Relaxed surfaces of Ba6Ti3Te2O18 (Immm)

Miller indices refer to the conventional cell with roughly a = 17.2 Å, b = 8.0 Å, c = 5.7 Å. A slab's termination, or an adsorbate's site, needn't be the most stable one. Unless it was free, the lattice is the bulk crystal's, which may come from another functional.

A (011) slab (18 Ba, 54 O, 6 Te and 9 Ti atoms), relaxed in r2SCAN with the first 55 atoms held:
87
Lattice="9.9295 0 0 -4.9647 8.6973 0 0 0 32.1086" pbc="T T F"
O 1.407 0 12.411
Ba 6.402 0 12.433
O 4.132 1.704 12.428
O -0.832 6.993 12.428
O 6.55 3.015 12.539
O -0.864 4.301 12.472
O 4.101 4.396 12.472
O 1.585 5.683 12.539
O 8.976 1.498 12.597
Ba 1.633 2.73 12.573
Ba -3.332 5.967 12.573
O 4.012 7.2 12.597
Ti 8.184 2.744 13.706
Ti 3.219 5.954 13.706
O 7.391 1.498 14.815
Ba 4.805 2.73 14.839
Ba -0.16 5.967 14.839
O 2.427 7.2 14.815
O -0.111 3.015 14.873
O 7.302 4.301 14.94
O 2.338 4.396 14.94
O 4.853 5.683 14.873
Ba 0.037 0 14.979
O 5.031 0 15.001
O 2.306 1.704 14.984
O -2.659 6.993 14.984
Ti 6.506 0 16.054
Te 1.542 3.042 16.054
Te 6.506 5.656 16.054
Ba 3.047 0 17.129
O 7.981 0 17.108
O 0.777 1.704 17.124
O 5.742 6.993 17.124
O 3.195 3.015 17.235
O 5.71 4.301 17.168
O 0.746 4.396 17.168
O -1.77 5.683 17.235
O 5.621 1.498 17.293
Ba 8.208 2.73 17.27
Ba 3.243 5.967 17.27
O 0.657 7.2 17.293
Ti 4.829 2.744 18.403
Ti -0.136 5.954 18.403
O 4.036 1.498 19.512
Ba 1.45 2.73 19.536
Ba 6.415 5.967 19.536
O -0.928 7.2 19.512
O 6.463 3.015 19.57
O 3.947 4.301 19.637
O -1.018 4.396 19.637
O 1.498 5.683 19.57
O 1.676 0 19.697
Ba 6.611 0 19.676
O 8.88 1.704 19.681
O 3.916 6.993 19.681
O 6.347 5.802 7.73
Ti 6.512 5.864 9.374
Ba 3.05 5.53 9.978
Ba -1.575 2.872 10.084
O -1.673 5.83 10.149
O 0.258 1.178 10.188
O 3.431 2.979 10.214
O 5.483 7.163 10.223
Ba 3.398 0.192 10.285
O 0.69 4.332 10.298
O 5.807 4.365 10.262
O 0.827 7.088 10.331
O 5.856 1.63 10.361
Te 4.95 2.988 11.332
Te -0.029 5.714 11.324
Ti 4.975 8.643 11.41
Ti 3.073 0.055 20.698
Te 8.077 2.983 20.785
Te 3.098 5.709 20.777
O 2.192 7.068 21.747
O 7.221 1.609 21.777
O 2.241 4.332 21.846
O 7.358 4.365 21.81
Ba 4.65 8.505 21.823
O 2.565 1.534 21.886
O 4.617 5.718 21.895
O -2.14 7.519 21.92
O -0.209 2.867 21.96
Ba -0.306 5.825 22.024
Ba 4.998 3.167 22.13
Ti 1.536 2.833 22.735
O 1.701 2.896 24.378

A (101) slab (12 Ba, 36 O, 4 Te and 6 Ti atoms), relaxed in r2SCAN with the first 23 atoms held:
58
Lattice="8.0796 0 0 -4.0398 9.1636 0 0 0 26.7564" pbc="T T F"
O 4.04 3.651 11.414
Ba -2.19 8.255 11.499
Ba 2.19 8.255 11.499
O 0 3.695 11.584
O 4.04 6.223 12.211
O 0 6.404 12.321
Ti 4.04 1.695 12.363
O 2.031 1.952 12.448
O 6.048 1.952 12.448
Te 0 1.978 12.457
O 4.04 0.083 13.265
O 0 0.294 13.284
Ba -2.091 4.755 13.378
Ba 2.091 4.755 13.378
O 0 2.832 14.183
O -1.813 7.346 14.238
Ti 0 7.346 14.238
O 1.813 7.346 14.238
O 4.04 2.696 14.293
Ba 1.949 0.773 15.098
Ba 6.13 0.773 15.098
O 4.04 5.234 15.192
O 0 5.445 15.211
Ba 2.138 6.589 8.05
O 2.705 0.669 8.216
O 5.64 0.065 8.32
O 3.969 4.487 8.855
O 0.105 4.553 8.988
Ti -0.008 9.082 9.028
Ba 6.143 2.811 9.499
Ba 1.971 2.759 9.596
O -0.026 7.287 9.639
O 4.016 7.13 9.694
Te 4.051 5.412 10.512
Ti -0.081 5.55 10.496
O 2.054 5.5 10.54
O -2.037 5.374 10.581
O 4.077 0.932 10.653
O -0.011 1.155 10.743
O 6.036 3.517 16.018
O 2.019 3.61 16.01
O 0.009 8.335 16.046
Te 4.011 3.574 16.069
Ti 0.009 3.779 16.093
O -0.024 1.712 16.786
O 4.045 1.873 16.922
Ba -2.043 6.418 16.862
Ba 1.958 6.235 17.117
O 3.908 7.967 17.1
O -0.164 4.424 17.71
O 4.138 4.483 17.749
Ti 0.025 9.051 17.734
O 1.97 0.132 17.914
O 6.017 0.377 17.99
Te 0.056 0.364 18.071
O 0.039 7.579 18.581
Ba 6.038 2.93 18.761
O -0.07 1.101 19.718

A (100) slab (12 Ba, 36 O, 4 Te and 6 Ti atoms), relaxed in r2SCAN with the first 34 atoms held:
58
Lattice="5.7719 0 0 0 8.0796 0 0 0 33.1946" pbc="T T F"
O 2.886 2.031 12.085
O 2.886 6.048 12.085
Ba 0 1.949 12.37
Ti 2.886 4.04 12.356
Ba 0 6.13 12.37
O 1.571 0 13.396
O 4.201 0 13.396
O 1.523 4.04 13.602
O 4.249 4.04 13.602
Ba 2.886 1.85 15.1
O 0 2.227 15.1
Ti 0 4.04 15.1
O 0 5.852 15.1
Ba 2.886 6.23 15.1
O 1.523 4.04 16.597
O 4.249 4.04 16.597
O 1.571 0 16.804
O 4.201 0 16.804
Ba 0 1.949 17.83
Ti 2.886 4.04 17.843
Ba 0 6.13 17.83
Te 2.886 0 18.141
O 2.886 2.031 18.114
O 2.886 6.048 18.114
O 1.369 4.04 19.401
O 4.403 4.04 19.401
O 1.517 0 19.496
O 4.255 0 19.496
O 0 2.008 20.782
Te 0 4.04 20.755
O 0 6.071 20.782
Ti 0 0 21.053
Ba 2.886 2.091 21.067
Ba 2.886 5.989 21.067
O 4.412 0 8.137
O 1.439 4.04 8.159
O 4.44 4.04 8.166
Ba 2.936 2.134 9.041
Ba 2.936 5.945 9.041
Ti 5.547 0 9.397
Te 0.056 4.04 9.391
O 0.095 1.961 9.481
O 0.095 6.119 9.481
O 1.683 0 10.603
O 4.375 0 10.83
O 1.408 4.04 10.819
O 4.459 4.04 10.806
Te 2.877 0 12.08
O 1.288 4.04 22.133
O 4.423 4.04 22.092
O 1.45 0 22.233
O 4.535 0 22.277
Ba 5.482 2.071 23.87
Ba 5.482 6.008 23.87
Ti 2.289 0 23.982
O 3.052 1.62 24.104
O 3.052 6.46 24.104
O 0.747 0 24.898

A (321) slab (24 Ba, 72 O, 8 Te and 12 Ti atoms), relaxed in r2SCAN with the first 46 atoms held:
116
Lattice="10.0146 0 0 -0.0674 14.0902 0 0 0 27.3955" pbc="T T F"
Ba 8.437 1.296 12.139
Ba 1.517 12.98 12.126
Ba 1.494 5.854 12.227
O 6.419 5.998 12.198
Te 4.878 7.069 12.19
O 3.307 8.183 12.2
Ti 1.517 9.417 12.183
O 0.042 10.527 12.245
Ti 5.171 0.025 12.338
O 3.381 1.259 12.321
Te 1.81 2.373 12.331
O 0.269 3.443 12.323
Ba 5.194 3.588 12.294
Ti 8.318 11.766 12.261
O 6.578 13.005 12.276
Ba 8.266 8.145 12.382
Ba 5.103 10.552 12.395
O 5.661 8.15 13.508
O 5.86 1.145 13.634
O 4.082 5.9 13.649
O 7.586 10.723 13.55
O 4.058 12.958 13.632
O 2.592 3.499 13.685
O 0.943 8.263 13.747
O 2.433 10.664 13.711
O 0.967 1.204 13.763
O 7.453 3.439 13.845
O 9.179 13.017 13.761
O 9.378 6.013 13.888
Ba 9.936 3.611 15.001
Ba 6.773 6.017 15.014
Ti 9.936 0.048 15.058
O 8.461 1.158 15.119
Ti 6.722 2.397 15.135
Ba 9.845 10.574 15.102
O 4.755 10.719 15.072
Te 3.215 11.789 15.064
O 1.644 12.904 15.075
O 4.982 3.636 15.151
Ti 3.507 4.746 15.212
O 1.718 5.98 15.195
Te 0.147 7.094 15.206
O 8.62 8.164 15.197
Ba 3.531 8.309 15.168
Ba 3.507 1.182 15.269
Ba 6.602 12.866 15.256
O 0.627 8.159 8.034
O 2.718 10.509 8.128
O 5.498 0.914 8.217
O 2.187 3.474 8.228
O 3.967 5.791 8.219
O 7.535 10.491 8.288
O 8.897 5.751 8.642
O 8.03 1.351 9.008
Ba 0.072 10.548 9.011
Ba 3.021 1.225 9.148
Ba 3.141 8.034 9.09
Ti 2.999 4.694 9.205
Ti 9.937 7.098 9.191
Te 6.356 2.135 9.33
O 4.902 3.343 9.297
Ba 9.863 3.498 9.306
Ba 6.416 5.818 9.29
O 1.988 12.787 9.273
Ba 6.88 12.879 9.281
O 5.039 10.635 9.466
Te 3.374 11.55 9.506
O 1.448 5.862 9.607
Ti 6.922 9.504 9.591
O 8.25 8.199 9.68
O 7.283 3.473 10.311
O 4.247 12.868 10.628
O 5.626 8.182 10.692
O 5.876 1.173 10.913
O 4.054 5.909 10.932
O 0.788 8.294 10.922
O 2.553 10.583 10.916
O 9.001 12.805 10.885
O 1.004 1.254 11.022
O 2.618 3.481 10.968
O 7.453 10.54 10.97
O 7.586 3.622 16.425
O 2.407 10.681 16.428
O 4.021 12.909 16.373
O 6.039 1.358 16.511
O 2.472 3.58 16.479
O 4.237 5.869 16.473
O 0.971 8.253 16.463
O 9.163 12.99 16.483
O 9.414 5.98 16.704
O 0.777 1.295 16.768
O 7.756 10.69 17.085
O 6.79 5.964 17.715
Ti 8.117 4.658 17.805
O 3.577 8.3 17.788
Te 1.651 2.613 17.89
O -0.015 3.528 17.929
Ba 8.159 1.283 18.114
O 3.037 1.376 18.123
Ba 8.623 8.345 18.105
Ba 5.176 10.664 18.089
O 0.122 10.819 18.098
Te 8.683 12.028 18.066
Ti 5.102 7.064 18.204
Ti 2.025 9.469 18.191
Ba 2.004 12.938 18.248
Ba 1.884 6.129 18.305
Ba 4.953 3.614 18.385
O 7.009 12.812 18.387
O 6.142 8.412 18.753
O 7.504 3.671 19.108
O 1.058 8.372 19.177
O 2.838 10.689 19.167
O 9.541 13.248 19.178
O 2.306 3.653 19.267
O 4.398 6.003 19.361
